Relaxed structures: P42/nmc HfO2(100) on P-4m2 AlInAs2(100) [zincblende (110)]

4 cells of HfO2(100) on 3 of AlInAs2(100), with [010] along [011]; the film is strained by +1.1% and −1.4% in the plane and −0.1% along its normal. The learned potential PET-MAD placed the film on the substrate, for up to three pairs of terminations. DFT then relaxed up to 6 Å on each side of the interface, with the rest of the substrate held and the rest of the film rigid, and the same atoms of each slab alone.

The interface (18 Al, 36 As, 44 Hf, 18 In and 88 O atoms), relaxed in r2SCAN+rVV10:
204
Lattice="4.1398 5.8982 0 -8.2796 5.8982 0 0 0 57.6" pbc="T T F"
As -2.072 4.077 6.959
As 2.068 4.076 6.959
As -2.072 9.975 6.959
In -4.142 5.458 7.613
In -0.002 5.458 7.613
In -4.142 11.356 7.613
Al -2.068 2.947 9.14
Al -6.208 8.846 9.14
Al -2.068 8.846 9.14
As 0.001 1.599 9.205
As -4.139 7.498 9.205
As 0.001 7.498 9.205
As -2.066 4.267 11.262
As 2.074 4.267 11.262
In -4.136 5.884 11.301
In 0.004 5.884 11.301
As -2.066 10.165 11.262
In -4.136 11.782 11.301
As 0 1.601 13.346
Al -2.07 2.949 13.346
Al 2.07 2.949 13.346
As -4.14 7.499 13.346
As 0 7.499 13.346
Al -2.07 8.847 13.346
In 0 0 15.416
As -2.07 4.297 15.416
As 2.07 4.297 15.416
In -4.14 5.898 15.416
In 0 5.898 15.416
As -2.07 10.195 15.416
As 0 1.601 17.486
Al -2.07 2.949 17.486
Al 2.07 2.949 17.486
As -4.14 7.499 17.486
As 0 7.499 17.486
Al -2.07 8.847 17.486
In 0 0 19.556
As -2.07 4.297 19.556
As 2.07 4.297 19.556
In -4.14 5.898 19.556
In 0 5.898 19.556
As -2.07 10.195 19.556
As 0 1.601 21.626
Al -2.07 2.949 21.626
Al 2.07 2.949 21.626
As -4.14 7.499 21.626
As 0 7.499 21.626
Al -2.07 8.847 21.626
In 0 0 23.695
As -2.07 4.297 23.695
As 2.07 4.297 23.695
In -4.14 5.898 23.695
In 0 5.898 23.695
As -2.07 10.195 23.695
Al -2.088 2.895 25.73
Al -2.085 8.84 25.737
Al -6.193 8.863 25.735
As 0.027 1.603 25.803
As -0.042 7.447 25.842
As -4.144 7.477 25.776
As 2.117 4.455 27.676
As -2.135 4.179 27.8
As -2.075 10.235 27.795
In -0.093 5.791 27.938
In -4.108 5.904 27.89
In 0.052 0.125 27.993
Al -2.165 8.44 29.419
Al -6.082 9.027 29.682
Al -2.166 2.782 29.832
As -4.242 7.41 30.019
As 0.151 1.769 30.091
As -0.131 7.279 30.174
O 2.383 4.27 31.002
O -2.513 3.802 31.167
O -3.019 10.872 32.559
O -3.077 6.567 32.675
Hf -7.312 6.99 32.665
Hf -5.04 10.311 32.686
Hf -3.012 4.5 32.832
O 3.123 6.499 32.825
Hf -1.138 7.205 32.831
O -5.579 8.215 32.914
O -0.946 5.131 32.986
O -0.66 9.248 32.959
Hf -4.258 7.34 34.234
O 0.123 2.254 34.286
O 1.951 4.907 34.346
O -2.197 3.39 34.413
O 0.188 6.883 34.375
Hf -1.917 10.115 34.432
Hf 0.05 4.257 34.465
O -6.298 6.395 34.466
O -4.059 9.541 34.482
O -4.137 5.241 34.633
Hf 2.253 7.171 34.564
O -2.194 7.933 34.578
O 3.425 6.309 36.083
O -0.687 4.865 36.18
O -4.851 7.762 36.21
O -0.729 9.272 36.219
Hf -4.997 10.062 36.25
O 1.38 3.323 36.343
Hf -3 4.261 36.274
Hf -7.03 7.153 36.26
Hf -0.901 7.215 36.267
O -2.79 10.73 36.313
O 1.368 7.793 36.357
O -2.671 6.245 36.524
O -0.043 2.146 38.046
O -2.104 3.623 38.043
Hf 0.16 4.201 38.043
O -4.183 5.095 38.046
O 2.027 5.095 38.046
O -6.244 6.572 38.043
O -0.035 6.572 38.043
Hf -3.979 7.15 38.043
Hf 2.23 7.15 38.043
O -2.113 8.044 38.046
O -4.174 9.521 38.043
Hf -1.91 10.099 38.043
O 1.4 3.325 39.826
Hf -2.943 4.218 39.824
O -0.674 4.804 39.824
O -2.74 6.274 39.826
O 3.47 6.274 39.826
Hf -7.083 7.167 39.824
Hf -0.873 7.167 39.824
O -4.814 7.753 39.824
O 1.396 7.753 39.824
O -0.67 9.223 39.826
Hf -5.013 10.116 39.824
O -2.744 10.702 39.824
O -0.043 2.146 41.606
O -2.104 3.623 41.603
Hf 0.16 4.201 41.603
O -4.183 5.095 41.606
O 2.027 5.095 41.606
O -6.244 6.572 41.603
O -0.035 6.572 41.603
Hf -3.979 7.15 41.603
Hf 2.23 7.15 41.603
O -2.113 8.044 41.606
O -4.174 9.521 41.603
Hf -1.91 10.099 41.603
O 1.4 3.325 43.386
Hf -2.943 4.218 43.384
O -0.674 4.804 43.384
O -2.74 6.274 43.386
O 3.47 6.274 43.386
Hf -7.083 7.167 43.384
Hf -0.873 7.167 43.384
O -4.814 7.753 43.384
O 1.396 7.753 43.384
O -0.67 9.223 43.386
Hf -5.013 10.116 43.384
O -2.744 10.702 43.384
O -0.043 2.146 45.166
O -2.104 3.623 45.163
Hf 0.16 4.201 45.163
O -4.183 5.095 45.166
O 2.027 5.095 45.166
O -6.244 6.572 45.163
O -0.035 6.572 45.163
Hf -3.979 7.15 45.163
Hf 2.23 7.15 45.163
O -2.113 8.044 45.166
O -4.174 9.521 45.163
Hf -1.91 10.099 45.163
O 1.426 3.317 46.842
Hf -2.979 4.256 46.846
O -2.714 6.266 46.842
O 3.496 6.266 46.842
Hf -7.119 7.205 46.846
Hf -0.909 7.205 46.846
O -0.644 9.215 46.842
Hf -5.049 10.154 46.846
O -0.658 4.791 46.992
O -4.798 7.74 46.992
O 1.412 7.74 46.992
O -2.728 10.689 46.992
O -0.23 2.284 48.776
O -2.274 3.732 48.753
O -4.37 5.233 48.776
O 1.84 5.233 48.776
O -6.413 6.681 48.753
O -0.204 6.681 48.753
O -2.3 8.182 48.776
O -4.343 9.63 48.753
Hf -0.15 4.433 49.017
Hf -4.289 7.382 49.017
Hf 1.92 7.382 49.017
Hf -2.22 10.331 49.017
Hf 0.85 1.515 50.309
Hf -3.29 4.464 50.309
Hf 2.919 4.464 50.309
Hf -1.22 7.413 50.309
O 0.969 3.636 50.627
O -1.208 5.188 50.571
O -3.171 6.585 50.627
O 3.039 6.585 50.627
O -5.347 8.137 50.571
O 0.862 8.137 50.571
O -1.101 9.534 50.627
O -3.277 11.087 50.571

The strained slab of P42/nmc HfO2(100) alone (44 Hf and 88 O atoms), relaxed in r2SCAN+rVV10:
132
Lattice="4.1398 5.8982 0 -8.2796 5.8982 0 0 0 32" pbc="T T F"
O 0.951 3.644 6.996
O -1.227 5.192 7.043
O -3.189 6.593 6.996
O 3.019 6.592 6.996
O -5.367 8.141 7.043
O 0.845 8.143 7.043
O -1.121 9.541 6.996
O -3.295 11.093 7.043
Hf 0.835 1.518 7.308
Hf -3.305 4.467 7.308
Hf 2.903 4.468 7.308
Hf -1.236 7.418 7.308
Hf -0.163 4.436 8.597
Hf -4.302 7.385 8.597
Hf 1.907 7.385 8.597
Hf -2.232 10.335 8.598
O -0.239 2.284 8.843
O -4.378 5.233 8.844
O 1.831 5.233 8.845
O -2.308 8.182 8.845
O -2.283 3.729 8.852
O -6.422 6.679 8.853
O -0.213 6.678 8.851
O -4.352 9.628 8.851
O -0.685 4.801 10.616
O 1.385 7.749 10.616
O -4.824 7.751 10.616
O -2.754 10.698 10.616
O 1.403 3.327 10.761
Hf -2.996 4.264 10.755
O -2.736 6.277 10.761
O 3.474 6.276 10.761
Hf -7.136 7.213 10.755
Hf -0.926 7.213 10.755
O -0.665 9.226 10.761
Hf -5.066 10.162 10.755
O -0.058 2.15 12.442
O -2.119 3.627 12.439
Hf 0.145 4.205 12.439
O -4.198 5.099 12.442
O 2.012 5.099 12.442
O -6.259 6.576 12.439
O -0.05 6.576 12.439
Hf -3.994 7.155 12.439
Hf 2.215 7.155 12.439
O -2.128 8.048 12.442
O -4.189 9.526 12.439
Hf -1.925 10.104 12.439
O 1.385 3.33 14.222
Hf -2.958 4.222 14.22
O -0.689 4.809 14.22
O -2.755 6.279 14.222
O 3.455 6.279 14.222
Hf -7.098 7.171 14.22
Hf -0.888 7.171 14.22
O -4.829 7.758 14.22
O 1.381 7.758 14.22
O -0.685 9.228 14.222
Hf -5.028 10.121 14.22
O -2.759 10.707 14.22
O -0.058 2.15 16.002
O -2.119 3.627 15.999
Hf 0.145 4.205 15.999
O -4.198 5.099 16.002
O 2.012 5.099 16.002
O -6.259 6.576 15.999
O -0.05 6.576 15.999
Hf -3.994 7.155 15.999
Hf 2.215 7.155 15.999
O -2.128 8.048 16.002
O -4.189 9.526 15.999
Hf -1.925 10.104 15.999
O 1.385 3.33 17.782
Hf -2.958 4.222 17.779
O -0.689 4.809 17.78
O -2.755 6.279 17.782
O 3.455 6.279 17.782
Hf -7.098 7.171 17.779
Hf -0.888 7.171 17.779
O -4.829 7.758 17.78
O 1.381 7.758 17.78
O -0.685 9.228 17.782
Hf -5.028 10.121 17.779
O -2.759 10.707 17.78
O -0.058 2.15 19.562
O -2.119 3.627 19.559
Hf 0.145 4.205 19.559
O -4.198 5.099 19.562
O 2.012 5.099 19.562
O -6.259 6.576 19.559
O -0.05 6.576 19.559
Hf -3.994 7.155 19.559
Hf 2.215 7.155 19.559
O -2.128 8.048 19.562
O -4.189 9.526 19.559
Hf -1.925 10.104 19.559
O 1.411 3.322 21.238
Hf -2.994 4.261 21.242
O -2.729 6.271 21.238
O 3.481 6.271 21.238
Hf -7.134 7.21 21.242
Hf -0.924 7.21 21.242
O -0.659 9.22 21.238
Hf -5.064 10.159 21.242
O -0.673 4.796 21.388
O -4.813 7.745 21.388
O 1.397 7.745 21.388
O -2.743 10.694 21.388
O -2.289 3.736 23.149
O -6.428 6.686 23.149
O -0.219 6.686 23.149
O -4.359 9.635 23.149
O -0.245 2.289 23.172
O -4.385 5.238 23.172
O 1.825 5.238 23.172
O -2.315 8.187 23.172
Hf -0.165 4.438 23.413
Hf -4.304 7.387 23.413
Hf 1.905 7.387 23.413
Hf -2.235 10.336 23.413
Hf 0.835 1.52 24.705
Hf -3.305 4.469 24.705
Hf 2.904 4.469 24.705
Hf -1.235 7.418 24.705
O 0.954 3.641 25.023
O -1.222 5.193 24.967
O -3.186 6.59 25.023
O 3.024 6.59 25.023
O -5.362 8.142 24.967
O 0.847 8.142 24.967
O -1.116 9.539 25.023
O -3.292 11.091 24.967

The interface (18 Al, 36 As, 44 Hf, 18 In and 88 O atoms), relaxed in r2SCAN+rVV10:
204
Lattice="4.1398 5.8982 0 -8.2796 5.8982 0 0 0 57.6" pbc="T T F"
As -0.004 1.471 7.044
As -4.144 7.369 7.044
As -0.004 7.369 7.044
Al -2.074 2.555 7.787
Al -6.213 8.454 7.787
Al -2.074 8.454 7.787
In 0.002 0.035 9.275
In -4.138 5.933 9.275
In 0.002 5.933 9.275
As -2.07 4.321 9.454
As 2.07 4.321 9.454
As -2.069 10.219 9.454
As 0 1.577 11.441
As -4.14 7.475 11.441
As 0 7.475 11.441
Al -2.07 2.933 11.496
Al -6.21 8.831 11.496
Al -2.07 8.831 11.496
In 0 0 13.539
As -2.07 4.297 13.539
As 2.07 4.297 13.539
In -4.14 5.898 13.539
In 0 5.898 13.539
As -2.07 10.195 13.539
As 0 1.601 15.609
Al -2.07 2.949 15.609
Al 2.07 2.949 15.609
As -4.14 7.499 15.609
As 0 7.499 15.609
Al -2.07 8.847 15.609
In 0 0 17.679
As -2.07 4.297 17.679
As 2.07 4.297 17.679
In -4.14 5.898 17.679
In 0 5.898 17.679
As -2.07 10.195 17.679
As 0 1.601 19.749
Al -2.07 2.949 19.749
Al 2.07 2.949 19.749
As -4.14 7.499 19.749
As 0 7.499 19.749
Al -2.07 8.847 19.749
In 0 0 21.819
As -2.07 4.297 21.819
As 2.07 4.297 21.819
In -4.14 5.898 21.819
In 0 5.898 21.819
As -2.07 10.195 21.819
As 0 1.601 23.888
Al -2.07 2.949 23.888
Al 2.07 2.949 23.888
As -4.14 7.499 23.888
As 0 7.499 23.888
Al -2.07 8.847 23.888
As 2.055 4.386 25.89
In -4.154 5.844 25.907
As -2.073 4.285 25.958
In -8.255 5.927 25.955
As -2.086 10.151 25.98
In -0.039 5.97 26.058
As 0.01 1.83 27.939
As -4.154 7.439 27.943
Al -6.077 8.918 27.903
Al -2.192 2.978 28.051
Al -2.122 8.821 28.089
As -0.029 7.434 28.283
In -4.089 11.7 29.575
As -2.21 4.378 30.041
In -4.412 5.874 30.002
As 2.339 4.095 30.069
In 0.159 5.384 30.107
As -2.228 10.021 30.201
O -4.878 7.082 31.621
O -0.12 0.666 32.29
O 0.31 5.396 32.361
O -4.376 3.529 32.589
O -2.345 2.162 32.728
Hf -2.491 4.263 32.732
Hf -4.349 10.407 32.663
O -2.122 6.423 32.817
Hf -6.408 7.213 32.769
Hf -0.205 7.293 32.923
O 2.2 3.36 32.956
O -6.559 5.136 33.018
Hf -1.201 1.432 34.2
O -1.162 3.853 34.238
O -3.558 9.216 34.212
Hf -5.365 4.271 34.306
Hf 0.95 4.322 34.28
O 2.974 5.281 34.353
O -5.276 6.771 34.434
O 0.678 2.111 34.497
O -3.446 5 34.501
O 0.752 6.526 34.528
Hf -3.166 7.132 34.517
O -1.245 8.115 34.567
O -1.83 1.967 36.106
O 2.198 3.416 36.108
O -6.107 4.744 36.132
O -1.969 6.315 36.146
Hf -2.073 4.208 36.202
O 0.109 4.792 36.222
Hf -6.3 7.251 36.218
Hf -4.177 10.123 36.189
Hf -0.074 7.223 36.283
O -3.989 7.848 36.291
O 0.211 0.352 36.378
O -3.922 3.319 36.382
Hf -1.075 1.271 37.983
O 0.792 2.165 37.986
O -1.27 3.642 37.983
Hf -5.215 4.22 37.983
Hf 0.995 4.22 37.983
O -3.348 5.114 37.986
O 2.861 5.114 37.986
O -5.41 6.591 37.983
O 0.8 6.591 37.983
Hf -3.145 7.169 37.983
O -1.278 8.063 37.986
O -3.34 9.54 37.983
O 0.165 0.395 39.766
O -1.909 1.874 39.764
O -3.975 3.344 39.766
O 2.235 3.345 39.766
Hf -2.109 4.237 39.763
O -6.049 4.823 39.764
O 0.16 4.823 39.764
O -1.905 6.294 39.766
Hf -6.248 7.186 39.763
Hf -0.039 7.186 39.763
O -3.979 7.772 39.764
Hf -4.178 10.135 39.763
Hf -1.075 1.271 41.543
O 0.792 2.165 41.546
O -1.27 3.642 41.543
Hf -5.215 4.22 41.543
Hf 0.995 4.22 41.543
O -3.348 5.114 41.546
O 2.861 5.114 41.546
O -5.41 6.591 41.543
O 0.8 6.591 41.543
Hf -3.145 7.169 41.543
O -1.278 8.063 41.546
O -3.34 9.54 41.543
O 0.165 0.395 43.326
O -1.909 1.874 43.324
O -3.975 3.344 43.326
O 2.235 3.345 43.326
Hf -2.109 4.237 43.323
O -6.049 4.823 43.324
O 0.16 4.823 43.324
O -1.905 6.294 43.326
Hf -6.248 7.186 43.323
Hf -0.039 7.186 43.323
O -3.979 7.772 43.324
Hf -4.178 10.135 43.323
Hf -1.075 1.271 45.103
O 0.792 2.165 45.106
O -1.27 3.642 45.103
Hf -5.215 4.22 45.103
Hf 0.995 4.22 45.103
O -3.348 5.114 45.106
O 2.861 5.114 45.106
O -5.41 6.591 45.103
O 0.8 6.591 45.103
Hf -3.145 7.169 45.103
O -1.278 8.063 45.106
O -3.34 9.54 45.103
O 0.19 0.387 46.782
O -3.949 3.336 46.782
O 2.26 3.336 46.782
Hf -2.145 4.275 46.786
O -1.879 6.285 46.782
Hf -6.284 7.224 46.786
Hf -0.075 7.224 46.786
Hf -4.214 10.174 46.786
O -1.894 1.861 46.932
O -6.034 4.81 46.932
O 0.176 4.81 46.932
O -3.964 7.759 46.932
O 0.605 2.303 48.716
O -1.439 3.751 48.692
O -3.535 5.253 48.716
O 2.674 5.252 48.716
O -5.579 6.7 48.692
O 0.631 6.7 48.692
O -1.465 8.202 48.716
O -3.509 9.649 48.692
Hf -1.385 1.503 48.956
Hf -5.525 4.452 48.956
Hf 0.685 4.452 48.956
Hf -3.455 7.401 48.956
Hf -2.456 4.484 50.249
Hf -6.596 7.433 50.249
Hf -0.386 7.433 50.249
Hf -4.526 10.382 50.249
O -2.443 2.259 50.511
O -6.583 5.208 50.511
O -0.373 5.208 50.511
O -4.513 8.157 50.511
O -0.267 0.706 50.567
O -4.407 3.655 50.567
O 1.803 3.655 50.567
O -2.337 6.604 50.567
